Relaxed point defects in CaZnSi3O8 (P-1)

Each is one defect in a periodic cell, named by the atoms that it adds and removes. Nearby atoms may have rearranged, and its site needn't be the most stable one. Unless it was free, the lattice is the bulk crystal's, which may come from another functional.

One interstitial Co atom (Ca12CoO96Si36Zn12, charge -1), loosely relaxed in r2SCAN:
157
Lattice="10.7997 7.2896 0.0122 10.8407 -7.2682 0.0217 2.7165 6.2948 -12.8605" pbc="T T T"
O 8.209 6.872 -12.74
O 15.344 6.889 -12.708
O 22.639 6.931 -12.741
Ca 19.014 8.113 -12.694
Ca 15.559 0.81 -12.562
Ca 11.86 8.185 -12.507
O 20.809 4.617 -11.653
O 13.546 1.29 -11.577
O 9.775 8.717 -11.589
O 16.993 8.674 -11.619
O 6.312 4.458 -11.52
O 13.448 4.469 -11.476
Si 12.147 0.545 -11.418
O 8.654 2.874 -11.447
O 15.806 2.885 -11.411
Si 4.887 5.172 -11.434
Si 12.048 5.239 -11.417
Si 8.474 7.821 -11.419
Si 15.665 7.829 -11.395
O 12.205 10.215 -11.369
O 10.965 1.64 -11.269
O 7.1 8.703 -11.279
Si 19.436 5.371 -11.214
O 14.352 8.778 -11.204
O 18.124 4.124 -11.052
O 10.837 4.275 -10.928
O 14.527 11.445 -10.923
O 19.503 6.98 -10.812
Si 17.25 2.81 -10.717
Si 10.08 2.867 -10.698
O 4.854 6.565 -10.633
O 12.029 6.637 -10.617
Si 13.629 10.136 -10.64
Zn 6.86 2.854 -10.532
Zn 14.006 2.862 -10.522
Zn 10.23 10.349 -10.501
O 12.165 -0.522 -10.204
O 8.578 6.767 -10.199
O 15.793 6.765 -10.185
Co 18.873 4.348 -9.301
O 9.907 2.69 -9.098
O 17.12 2.695 -9.086
O 13.507 9.996 -9.033
Zn 18.934 6.63 -8.924
Zn 15.267 -0.741 -8.763
O 6.503 2.855 -8.652
Zn 11.668 6.604 -8.746
Si 12.024 -0.668 -8.6
O 21.183 2.698 -8.565
O 13.669 2.874 -8.649
Si 8.42 6.625 -8.597
Si 15.652 6.631 -8.578
O 11.132 -1.948 -8.271
O 7.59 5.275 -8.323
O 14.77 5.309 -8.308
O 11.356 0.715 -8.025
O 7.635 7.942 -8.041
O 14.943 7.995 -8.027
O 13.467 -0.748 -7.879
Si 10.014 1.635 -7.882
Si 17.17 1.628 -7.853
Si 20.881 4.149 -7.888
Si 13.611 4.269 -7.85
O 9.851 6.591 -7.859
Si 6.431 4.245 -7.844
O 5.002 4.959 -7.776
O 12.179 4.973 -7.784
O 17.074 6.581 -7.83
Si 13.622 8.929 -7.83
O 8.693 0.758 -7.703
O 15.815 0.812 -7.706
O 12.329 8.034 -7.593
O 19.376 4.66 -7.535
Ca 6.639 1.321 -6.719
Ca 13.772 1.338 -6.727
Ca 10.282 8.634 -6.653
O 10.288 2.579 -6.557
O 17.42 2.548 -6.517
O 3.131 2.58 -6.526
O 21.401 3.728 -6.303
O 6.823 3.751 -6.297
O 14.013 3.756 -6.313
Ca 14.196 -2.285 -6.096
Ca 10.541 4.996 -6.125
Ca 17.683 4.987 -6.099
O 8.479 5.499 -5.163
O 12.162 -1.764 -5.133
O 4.968 1.339 -5.076
O 12.131 1.348 -5.083
O 19.345 1.357 -5.107
O 15.647 5.498 -5.11
Si 10.81 -2.602 -5.017
Si 3.547 2.066 -4.996
Si 10.71 2.074 -5.021
Si 17.923 2.077 -4.997
Si 7.124 4.684 -4.973
Si 14.298 4.669 -4.978
O 9.512 -1.618 -4.859
O 7.294 -0.269 -4.949
O 14.515 -0.206 -4.906
O 10.87 7.061 -4.925
O 16.674 -1.601 -4.772
O 12.999 5.643 -4.812
O 9.546 1.057 -4.533
O 13.188 8.321 -4.507
O 16.8 1.057 -4.416
Si 8.749 -0.313 -4.257
Si 15.94 -0.276 -4.151
O 3.506 3.453 -4.182
O 10.668 3.463 -4.209
O 17.903 3.48 -4.206
Si 12.315 7.005 -4.222
Zn 5.48 -0.256 -4.082
Zn 12.69 -0.224 -4.059
Zn 9.029 7.053 -4.102
O 10.849 -3.642 -3.774
O 7.192 3.627 -3.758
O 14.337 3.57 -3.796
O 8.633 -0.457 -2.653
O 15.786 -0.436 -2.552
O 12.197 6.873 -2.617
Zn 13.966 -3.824 -2.291
Zn 10.279 3.416 -2.341
Zn 17.547 3.453 -2.335
Si 10.7 -3.814 -2.18
O 5.105 -0.309 -2.217
O 12.271 -0.269 -2.202
O 19.516 -0.266 -2.213
Si 7.037 3.475 -2.154
Si 14.252 3.46 -2.188
O 9.841 -5.149 -1.939
O 6.242 2.097 -1.91
O 13.42 2.125 -1.854
O 9.971 -2.485 -1.562
O 6.262 4.773 -1.565
O 13.543 4.808 -1.61
O 15.709 3.447 -1.515
O 12.132 -3.886 -1.448
Si 8.677 -1.497 -1.423
Si 5.075 1.087 -1.415
Si 12.234 1.115 -1.382
Si 19.481 1.128 -1.407
O 3.658 1.822 -1.354
O 8.484 3.432 -1.445
Si 12.248 5.777 -1.433
O 7.318 -2.311 -1.261
Si 15.844 -1.479 -1.295
O 10.821 1.855 -1.312
O 18.068 1.864 -1.347
O 10.901 4.951 -1.293
O 14.473 -2.299 -1.191
Ca 5.259 -1.825 -0.288
Ca 12.413 -1.807 -0.262
Ca 8.881 5.496 -0.298
O 1.745 -0.61 -0.106
O 8.958 -0.553 -0.106
O 16.12 -0.552 0.013

One interstitial Co atom (Ca12CoO96Si36Zn12, atomic moments summing to 1.1 μB), loosely relaxed in r2SCAN:
157
Lattice="10.7997 7.2896 0.0122 10.8407 -7.2682 0.0217 2.7165 6.2948 -12.8605" pbc="T T T"
O 15.393 6.877 -12.755
O 8.216 6.904 -12.74
O 22.628 6.9 -12.707
Ca 15.52 0.83 -12.559
Ca 11.92 8.113 -12.589
Ca 19.048 8.163 -12.62
O 20.639 4.623 -11.659
O 17.011 8.694 -11.656
O 9.875 8.658 -11.59
O 13.497 1.298 -11.495
O 6.319 4.49 -11.515
O 13.507 4.461 -11.511
Si 19.173 5.31 -11.464
O 12.252 10.175 -11.456
Si 12.114 0.533 -11.392
O 8.652 2.894 -11.408
O 15.86 2.88 -11.386
Si 4.891 5.199 -11.437
Si 12.096 5.207 -11.43
Si 8.52 7.834 -11.417
Si 15.699 7.822 -11.442
O 14.385 8.769 -11.264
O 10.839 1.521 -11.23
O 18.07 1.548 -11.24
O 18.088 4.227 -10.958
O 10.921 4.196 -10.946
O 14.541 11.453 -10.933
Si 10.081 2.855 -10.67
Si 17.299 2.861 -10.661
O 19.062 6.724 -10.694
Si 13.673 10.121 -10.694
O 4.848 6.595 -10.636
O 12.06 6.601 -10.625
Zn 6.831 2.876 -10.539
Zn 14.061 2.894 -10.497
Zn 10.489 10.076 -10.411
O 12.102 -0.56 -10.156
O 8.592 6.77 -10.207
O 15.804 6.761 -10.232
Co 21.389 5.161 -10.057
O 9.937 2.709 -9.068
O 17.181 2.719 -9.057
O 13.498 9.963 -9.094
Zn 18.974 6.504 -8.77
Zn 11.674 6.581 -8.755
Zn 15.367 -0.674 -8.739
O 6.465 2.84 -8.672
O 13.676 2.864 -8.635
Si 8.437 6.602 -8.606
Si 15.662 6.61 -8.629
Si 12.092 -0.615 -8.508
O 20.81 2.677 -8.505
O 7.609 5.243 -8.363
O 14.786 5.288 -8.363
O 11.291 -2.008 -8.221
O 14.936 7.958 -8.05
O 11.338 0.71 -7.978
O 7.659 7.906 -8.023
O 13.545 -0.654 -7.86
Si 6.436 4.236 -7.871
Si 20.814 4.191 -7.892
O 17.094 6.539 -7.902
O 9.867 6.561 -7.867
Si 13.623 8.913 -7.871
Si 10.005 1.656 -7.848
Si 17.249 1.659 -7.84
Si 13.635 4.268 -7.848
O 5.019 4.975 -7.801
O 12.209 4.981 -7.768
O 8.682 0.79 -7.695
O 15.882 0.863 -7.659
O 19.415 4.955 -7.676
O 12.288 8.075 -7.654
Ca 6.607 1.309 -6.755
Ca 13.865 1.398 -6.667
O 3.139 2.569 -6.573
Ca 10.245 8.614 -6.635
O 10.291 2.589 -6.528
O 17.561 2.585 -6.52
O 6.84 3.732 -6.332
O 21.277 3.746 -6.311
O 14.071 3.78 -6.313
Ca 14.212 -2.299 -6.123
Ca 10.555 4.985 -6.132
Ca 17.763 4.987 -6.107
O 12.141 -1.793 -5.188
O 8.494 5.484 -5.173
O 4.954 1.32 -5.102
O 12.158 1.353 -5.087
O 15.723 5.507 -5.135
Si 10.779 -2.61 -5.018
O 7.315 -0.234 -4.968
O 14.507 -0.219 -4.976
O 19.376 1.337 -5.035
Si 3.541 2.06 -5.033
Si 10.739 2.083 -5
Si 17.965 2.081 -4.982
Si 7.132 4.675 -5.017
Si 14.366 4.695 -4.98
O 16.682 -1.601 -4.868
O 10.887 7.024 -4.927
O 9.501 -1.613 -4.816
O 13.075 5.674 -4.815
O 9.585 1.063 -4.493
O 16.784 1.073 -4.503
O 13.159 8.349 -4.528
Si 15.947 -0.275 -4.26
Si 8.75 -0.287 -4.239
O 3.507 3.45 -4.222
O 10.714 3.479 -4.202
O 17.93 3.474 -4.177
Si 12.335 7.002 -4.227
Zn 12.684 -0.254 -4.108
Zn 5.508 -0.245 -4.081
Zn 9.06 7.006 -4.079
O 10.845 -3.674 -3.794
O 7.168 3.627 -3.792
O 14.41 3.609 -3.787
O 15.795 -0.452 -2.667
O 8.59 -0.438 -2.637
O 12.214 6.868 -2.622
Zn 13.929 -3.889 -2.341
Zn 10.316 3.424 -2.343
Zn 17.542 3.444 -2.316
Si 10.686 -3.827 -2.195
O 5.104 -0.296 -2.216
O 12.305 -0.298 -2.24
O 19.512 -0.284 -2.19
Si 7.04 3.468 -2.193
Si 14.272 3.462 -2.186
O 9.843 -5.167 -1.906
O 6.195 2.132 -1.923
O 13.454 2.106 -1.911
O 9.95 -2.493 -1.609
O 6.31 4.802 -1.587
O 13.526 4.785 -1.594
O 12.116 -3.889 -1.455
O 8.488 3.398 -1.488
O 15.714 3.436 -1.47
Si 8.664 -1.506 -1.431
Si 15.831 -1.506 -1.448
Si 5.055 1.099 -1.412
Si 12.276 1.094 -1.432
Si 19.479 1.111 -1.387
O 10.862 1.836 -1.358
Si 12.246 5.78 -1.431
O 14.489 -2.344 -1.284
O 3.626 1.808 -1.334
O 18.066 1.849 -1.31
O 10.882 4.974 -1.284
O 7.308 -2.319 -1.242
Ca 8.827 5.446 -0.354
Ca 5.257 -1.802 -0.285
Ca 12.452 -1.819 -0.293
O 1.742 -0.595 -0.109
O 8.98 -0.579 -0.109
O 16.039 -0.525 -0.15

One interstitial Co atom (Ca12CoO96Si36Zn12, charge +2, atomic moments summing to 2.9 μB), loosely relaxed in r2SCAN:
157
Lattice="10.7997 7.2896 0.0122 10.8407 -7.2682 0.0217 2.7165 6.2948 -12.8605" pbc="T T T"
O 8 6.933 -12.699
O 15.384 6.875 -12.717
O 22.822 6.962 -12.713
Ca 11.875 8.144 -12.561
Ca 19.045 8.119 -12.623
O 13.824 1.242 -11.591
O 13.42 4.459 -11.584
O 17.051 8.626 -11.592
O 9.724 8.686 -11.622
O 6.326 4.398 -11.483
O 20.802 4.563 -11.468
Si 12.343 0.565 -11.383
O 8.749 2.768 -11.428
Si 4.901 5.089 -11.417
Si 12.031 5.264 -11.446
Si 19.393 5.303 -11.402
Si 8.41 7.825 -11.385
Si 15.695 7.813 -11.398
O 12.23 10.176 -11.392
O 11.229 1.725 -11.239
O 15.896 2.949 -11.211
O 14.407 8.796 -11.23
Co 15.74 0.987 -11.071
O 17.914 1.516 -11.052
O 10.837 4.311 -10.907
O 18.234 4.255 -10.937
O 14.51 11.449 -10.86
Si 10.179 2.857 -10.681
O 12.068 6.645 -10.625
O 19.319 6.693 -10.607
Si 13.649 10.104 -10.627
Zn 6.937 2.796 -10.496
Zn 13.961 3.026 -10.471
Si 17.381 2.996 -10.519
O 4.9 6.483 -10.547
Zn 10.417 10.178 -10.538
O 12.345 -0.47 -10.164
O 8.531 6.745 -10.198
O 15.767 6.745 -10.19
O 9.983 2.647 -9.098
O 13.477 9.952 -9.033
O 17.246 2.873 -8.927
Zn 11.641 6.58 -8.758
O 6.483 2.83 -8.652
O 20.841 2.846 -8.666
Zn 18.863 6.632 -8.745
Zn 15.291 -0.774 -8.588
Si 12.063 -0.692 -8.581
O 13.598 2.868 -8.635
Si 8.39 6.61 -8.591
Si 15.611 6.6 -8.587
O 11.211 -2.043 -8.436
O 7.539 5.279 -8.308
O 14.757 5.254 -8.348
O 11.284 0.61 -7.998
O 18.484 0.685 -8.013
O 14.869 7.93 -7.996
Si 10.012 1.623 -7.853
Si 20.823 4.263 -7.901
O 17.049 6.548 -7.865
O 9.824 6.573 -7.868
O 13.474 -0.747 -7.8
O 15.843 0.907 -7.773
Si 17.233 1.697 -7.803
Si 6.418 4.208 -7.831
Si 13.583 4.267 -7.818
O 19.415 5.008 -7.826
Si 13.565 8.894 -7.816
O 8.637 0.848 -7.651
O 4.973 4.893 -7.735
O 12.173 5.005 -7.742
O 12.216 8.071 -7.63
Ca 6.552 1.321 -6.693
Ca 13.787 1.355 -6.665
Ca 10.185 8.639 -6.698
O 10.35 2.58 -6.558
O 3.045 2.53 -6.496
O 17.517 2.568 -6.451
O 21.235 3.797 -6.357
O 6.829 3.714 -6.294
O 14.006 3.762 -6.292
Ca 14.157 -2.333 -6.062
Ca 10.482 4.972 -6.148
Ca 17.803 4.99 -6.12
Si 10.698 -2.547 -5.059
O 12.094 -1.792 -5.14
O 4.869 1.278 -5.051
O 15.747 5.442 -5.133
O 8.459 5.458 -5.109
O 7.242 -0.204 -4.965
O 12.133 1.327 -5.047
O 19.38 1.324 -5.035
Si 3.478 2.046 -4.962
Si 10.73 2.089 -5.011
Si 7.099 4.642 -4.964
Si 14.38 4.651 -4.96
O 9.429 -1.537 -4.908
O 14.501 -0.221 -4.936
Si 17.967 2.063 -4.93
O 10.882 6.983 -4.904
O 16.652 -1.633 -4.792
O 13.136 5.675 -4.698
O 9.525 1.121 -4.518
O 16.805 1.041 -4.435
O 13.087 8.375 -4.364
Si 8.691 -0.225 -4.27
Si 15.934 -0.289 -4.201
O 3.495 3.462 -4.189
O 10.703 3.486 -4.208
Si 12.316 6.97 -4.188
Zn 5.45 -0.291 -4.057
Zn 12.674 -0.26 -4.061
O 17.967 3.458 -4.132
Zn 9.04 6.994 -4.073
O 10.631 -3.637 -3.864
O 14.439 3.532 -3.796
O 7.127 3.563 -3.761
O 8.552 -0.381 -2.666
O 15.774 -0.445 -2.599
O 12.145 6.819 -2.542
Zn 10.241 3.334 -2.371
Si 10.612 -3.679 -2.272
Zn 14.015 -3.73 -2.309
Zn 17.536 3.466 -2.292
O 4.994 -0.278 -2.191
O 12.281 -0.339 -2.19
O 19.571 -0.224 -2.159
Si 6.999 3.432 -2.16
Si 14.286 3.374 -2.202
O 9.995 -5.147 -1.867
O 13.449 2.039 -1.911
O 6.049 2.174 -1.847
O 12.096 -3.691 -1.635
O 9.829 -2.448 -1.609
O 13.52 4.701 -1.622
O 6.365 4.824 -1.572
O 8.447 3.333 -1.459
O 15.714 3.38 -1.457
Si 15.903 -1.48 -1.373
Si 8.572 -1.424 -1.445
Si 4.909 1.115 -1.392
Si 12.253 1.067 -1.399
Si 19.552 1.165 -1.357
O 3.457 1.818 -1.376
Si 12.218 5.618 -1.413
O 7.218 -2.236 -1.269
O 10.842 1.809 -1.328
O 10.838 4.868 -1.272
O 18.175 1.94 -1.227
O 14.565 -2.314 -1.129
Ca 12.117 -5.91 -1.022
Ca 5.215 -1.818 -0.281
Ca 12.467 -1.788 -0.273
Ca 8.797 5.438 -0.325
O 1.725 -0.73 -0.087
O 8.893 -0.516 -0.114
O 16.239 -0.527 -0.081

One interstitial Li atom (Ca12LiO96Si36Zn12, charge -1), relaxed in r2SCAN:
157
Lattice="10.7997 7.2896 0.0122 10.8407 -7.2682 0.0217 2.7165 6.2948 -12.8605" pbc="T T T"
O 15.216 6.822 -12.803
O 8.154 6.855 -12.706
O 22.664 6.911 -12.711
Ca 11.969 8.129 -12.552
Ca 15.607 0.775 -12.51
Ca 19.067 8.138 -12.545
O 16.901 8.643 -11.986
O 20.706 4.326 -11.603
O 9.901 8.547 -11.578
O 13.592 1.257 -11.525
O 8.787 2.93 -11.536
O 13.513 4.447 -11.512
Si 19.387 5.204 -11.458
Si 15.635 7.812 -11.55
Si 12.18 0.526 -11.382
O 15.903 2.9 -11.368
O 6.345 4.262 -11.38
Si 4.989 5.092 -11.379
Si 12.119 5.224 -11.406
Si 8.522 7.78 -11.398
O 12.239 10.203 -11.377
O 14.338 8.78 -11.293
O 10.985 1.596 -11.219
O 18.118 1.57 -11.204
O 14.508 11.477 -10.931
O 10.961 4.254 -10.841
O 18.158 4.281 -10.839
Si 10.133 2.877 -10.677
Si 17.341 2.885 -10.658
Si 13.68 10.13 -10.662
O 4.966 6.514 -10.608
O 12.123 6.625 -10.611
O 19.519 6.556 -10.641
Zn 14.055 2.872 -10.509
Zn 10.444 10.107 -10.507
Zn 6.867 2.544 -10.354
O 15.754 6.784 -10.298
O 12.159 -0.571 -10.198
O 8.538 6.728 -10.182
Zn 18.589 7.841 -9.432
O 9.947 2.687 -9.074
O 13.541 9.964 -9.064
O 17.242 2.843 -9.031
Li 18.044 4.984 -8.949
Zn 15.27 -0.65 -8.76
Zn 11.643 6.582 -8.763
O 13.569 2.875 -8.666
Si 15.607 6.582 -8.692
Si 11.997 -0.687 -8.592
O 20.966 2.807 -8.616
Si 8.377 6.604 -8.578
O 6.032 3.018 -8.542
O 14.663 5.29 -8.493
O 11.135 -2.007 -8.303
O 7.59 5.238 -8.279
O 11.317 0.675 -8.005
O 18.416 0.658 -8.033
O 17.032 6.358 -7.988
O 14.937 7.922 -8.029
O 13.449 -0.739 -7.888
Si 17.192 1.709 -7.852
Si 13.563 4.276 -7.872
O 9.823 6.62 -7.858
Si 13.64 8.9 -7.856
O 15.776 0.996 -7.805
Si 10.017 1.657 -7.824
Si 20.818 4.204 -7.811
Si 6.327 4.35 -7.741
O 19.35 4.767 -7.724
O 12.147 5.001 -7.737
O 12.295 8.07 -7.658
O 8.68 0.85 -7.558
O 5.047 5.285 -7.526
Ca 6.529 1.331 -6.845
Ca 13.756 1.366 -6.763
Ca 10.278 8.622 -6.664
O 3.121 2.554 -6.547
O 10.388 2.616 -6.53
O 17.493 2.576 -6.496
O 14.063 3.797 -6.355
O 21.302 3.736 -6.272
O 6.818 3.76 -6.253
Ca 14.128 -2.292 -6.115
Ca 10.504 4.992 -6.126
Ca 17.867 5.047 -6.037
O 12.103 -1.752 -5.165
O 4.936 1.316 -5.089
O 19.383 1.325 -5.096
O 12.201 1.395 -5.059
O 8.493 5.488 -5.113
O 15.754 5.479 -5.136
Si 10.759 -2.584 -4.985
O 14.539 -0.228 -4.982
Si 3.529 2.06 -5.006
Si 10.774 2.111 -4.992
Si 17.966 2.062 -4.985
Si 14.388 4.673 -4.999
O 7.311 -0.179 -4.919
Si 7.15 4.652 -4.924
O 10.906 7.021 -4.905
O 9.452 -1.61 -4.848
O 13.117 5.676 -4.789
O 16.711 -1.642 -4.657
O 16.825 1.035 -4.456
O 9.638 1.069 -4.491
O 13.15 8.353 -4.481
Si 8.763 -0.25 -4.231
Si 15.946 -0.286 -4.195
O 17.971 3.444 -4.161
O 3.482 3.453 -4.199
O 10.714 3.507 -4.188
Si 12.352 6.984 -4.194
Zn 5.495 -0.252 -4.077
Zn 12.721 -0.221 -4.114
Zn 9.066 7.032 -4.065
O 10.832 -3.627 -3.754
O 14.427 3.56 -3.829
O 7.263 3.551 -3.746
O 8.664 -0.432 -2.627
O 15.71 -0.401 -2.598
O 12.238 6.837 -2.586
Zn 13.926 -3.867 -2.312
O 12.225 -0.337 -2.283
Zn 17.544 3.416 -2.3
Zn 10.291 3.481 -2.332
Si 10.679 -3.833 -2.163
O 5.084 -0.301 -2.215
O 19.518 -0.294 -2.176
Si 14.273 3.376 -2.226
Si 7.062 3.447 -2.147
O 13.405 2.035 -2.004
O 9.822 -5.171 -1.937
O 6.273 2.077 -1.844
O 6.236 4.761 -1.663
O 13.545 4.71 -1.635
O 9.954 -2.507 -1.539
Si 12.202 1.065 -1.491
O 15.713 3.345 -1.507
O 12.112 -3.929 -1.435
Si 8.665 -1.5 -1.417
Si 15.814 -1.507 -1.425
Si 5.074 1.077 -1.392
Si 19.48 1.103 -1.376
O 10.809 1.845 -1.428
O 8.492 3.467 -1.402
Si 12.311 5.738 -1.399
O 7.295 -2.295 -1.292
O 3.673 1.845 -1.323
O 18.066 1.829 -1.282
O 14.456 -2.317 -1.23
O 10.925 4.974 -1.218
Ca 12.385 -1.832 -0.321
Ca 5.204 -1.899 -0.244
Ca 8.906 5.486 -0.236
O 1.917 -0.673 -0.08
O 8.971 -0.579 -0.085
O 16.154 -0.606 -0.098

One interstitial Li atom (Ca12LiO96Si36Zn12, atomic moments summing to 0.6 μB), relaxed in r2SCAN:
157
Lattice="10.7997 7.2896 0.0122 10.8407 -7.2682 0.0217 2.7165 6.2948 -12.8605" pbc="T T T"
O 15.306 6.858 -12.792
O 8.164 6.867 -12.715
O 22.633 6.902 -12.72
Ca 11.956 8.131 -12.564
Ca 19.107 8.113 -12.599
Ca 15.561 0.799 -12.549
O 17.004 8.612 -11.772
O 13.54 1.289 -11.553
O 9.895 8.578 -11.594
O 13.494 4.45 -11.492
O 20.701 4.384 -11.545
Si 15.654 7.819 -11.506
Si 12.145 0.53 -11.401
O 8.686 2.874 -11.429
O 15.887 2.9 -11.375
O 6.324 4.347 -11.432
Si 4.949 5.152 -11.403
Si 12.094 5.22 -11.41
Si 19.352 5.217 -11.441
Si 8.524 7.795 -11.409
O 12.242 10.206 -11.374
O 10.915 1.577 -11.256
O 14.383 8.823 -11.323
O 18.114 1.574 -11.212
O 10.901 4.242 -10.91
O 14.511 11.5 -10.916
O 18.133 4.281 -10.826
Si 10.106 2.862 -10.67
Si 17.322 2.872 -10.666
O 19.42 6.606 -10.659
Si 13.687 10.146 -10.669
O 4.931 6.567 -10.628
O 12.095 6.617 -10.611
Zn 14.042 2.865 -10.509
Zn 10.445 10.12 -10.505
Zn 6.877 2.675 -10.444
O 15.693 6.775 -10.27
O 12.141 -0.54 -10.196
O 8.553 6.741 -10.192
Zn 18.525 7.594 -9.252
O 9.957 2.692 -9.067
O 13.582 9.945 -9.071
O 17.212 2.822 -9.033
Li 17.968 4.824 -8.908
Zn 15.267 -0.67 -8.767
Zn 11.663 6.587 -8.755
O 13.616 2.867 -8.653
Si 15.616 6.596 -8.663
Si 11.996 -0.688 -8.592
O 20.95 2.807 -8.617
O 6.301 2.911 -8.603
Si 8.403 6.618 -8.588
O 14.744 5.275 -8.393
O 11.142 -2.017 -8.318
O 7.603 5.257 -8.285
O 17.109 6.421 -8.063
O 11.285 0.653 -7.988
O 18.455 0.675 -8.035
O 14.969 7.93 -7.982
O 13.449 -0.732 -7.89
Si 13.595 4.263 -7.851
O 9.845 6.614 -7.866
O 15.813 0.93 -7.761
Si 10.012 1.659 -7.824
Si 17.204 1.691 -7.844
Si 20.815 4.208 -7.821
Si 6.382 4.295 -7.806
O 12.18 4.994 -7.754
Si 13.656 8.905 -7.842
O 19.35 4.797 -7.744
O 5.008 5.102 -7.697
O 12.312 8.074 -7.653
O 8.639 0.884 -7.593
Ca 6.543 1.347 -6.699
Ca 13.78 1.356 -6.738
Ca 10.277 8.62 -6.664
O 3.146 2.564 -6.543
O 10.363 2.604 -6.523
O 17.505 2.581 -6.5
O 6.8 3.745 -6.281
O 21.282 3.742 -6.277
O 14.057 3.776 -6.325
Ca 14.157 -2.287 -6.123
Ca 10.513 4.989 -6.142
Ca 17.914 5.025 -5.995
O 12.104 -1.755 -5.177
O 15.777 5.478 -5.167
O 19.38 1.319 -5.092
O 12.192 1.388 -5.055
O 8.483 5.477 -5.146
Si 10.759 -2.583 -4.992
O 14.528 -0.22 -4.98
O 4.916 1.315 -5.035
Si 3.511 2.073 -4.988
Si 10.77 2.109 -4.984
Si 17.967 2.06 -4.983
Si 7.132 4.657 -4.958
Si 14.402 4.685 -4.999
O 9.448 -1.604 -4.856
O 7.307 -0.176 -4.917
O 10.9 7.003 -4.928
O 13.146 5.705 -4.806
O 16.689 -1.628 -4.74
O 16.813 1.046 -4.458
O 9.624 1.072 -4.486
O 13.112 8.379 -4.492
Si 8.761 -0.252 -4.222
Si 15.942 -0.282 -4.21
O 17.975 3.447 -4.163
O 3.473 3.473 -4.195
O 10.716 3.507 -4.189
Si 12.344 6.991 -4.212
Zn 5.481 -0.275 -4.06
Zn 12.71 -0.233 -4.111
Zn 9.066 7.013 -4.082
O 10.823 -3.624 -3.76
O 7.221 3.567 -3.77
O 14.446 3.601 -3.802
O 8.643 -0.448 -2.626
O 15.736 -0.431 -2.612
O 12.222 6.833 -2.608
Zn 13.929 -3.86 -2.308
O 12.26 -0.317 -2.266
Zn 17.548 3.434 -2.305
Zn 10.301 3.47 -2.332
Si 10.68 -3.832 -2.167
O 5.085 -0.321 -2.199
O 19.524 -0.304 -2.192
Si 7.056 3.438 -2.168
Si 14.285 3.419 -2.204
O 13.432 2.075 -1.96
O 9.838 -5.178 -1.933
O 6.263 2.067 -1.879
O 6.249 4.75 -1.639
O 13.549 4.744 -1.601
O 9.954 -2.508 -1.541
Si 12.236 1.085 -1.476
O 15.721 3.376 -1.476
O 12.115 -3.912 -1.44
Si 8.667 -1.506 -1.408
Si 15.822 -1.52 -1.423
Si 5.068 1.076 -1.401
Si 19.486 1.095 -1.397
O 10.833 1.844 -1.407
O 8.491 3.444 -1.433
Si 12.287 5.753 -1.407
O 3.664 1.835 -1.338
O 18.07 1.827 -1.325
O 7.302 -2.308 -1.25
O 14.462 -2.321 -1.214
O 10.914 4.968 -1.221
Ca 5.22 -1.862 -0.25
Ca 12.383 -1.822 -0.311
Ca 8.871 5.474 -0.256
O 1.852 -0.632 -0.095
O 8.978 -0.569 -0.092
O 16.155 -0.606 -0.098
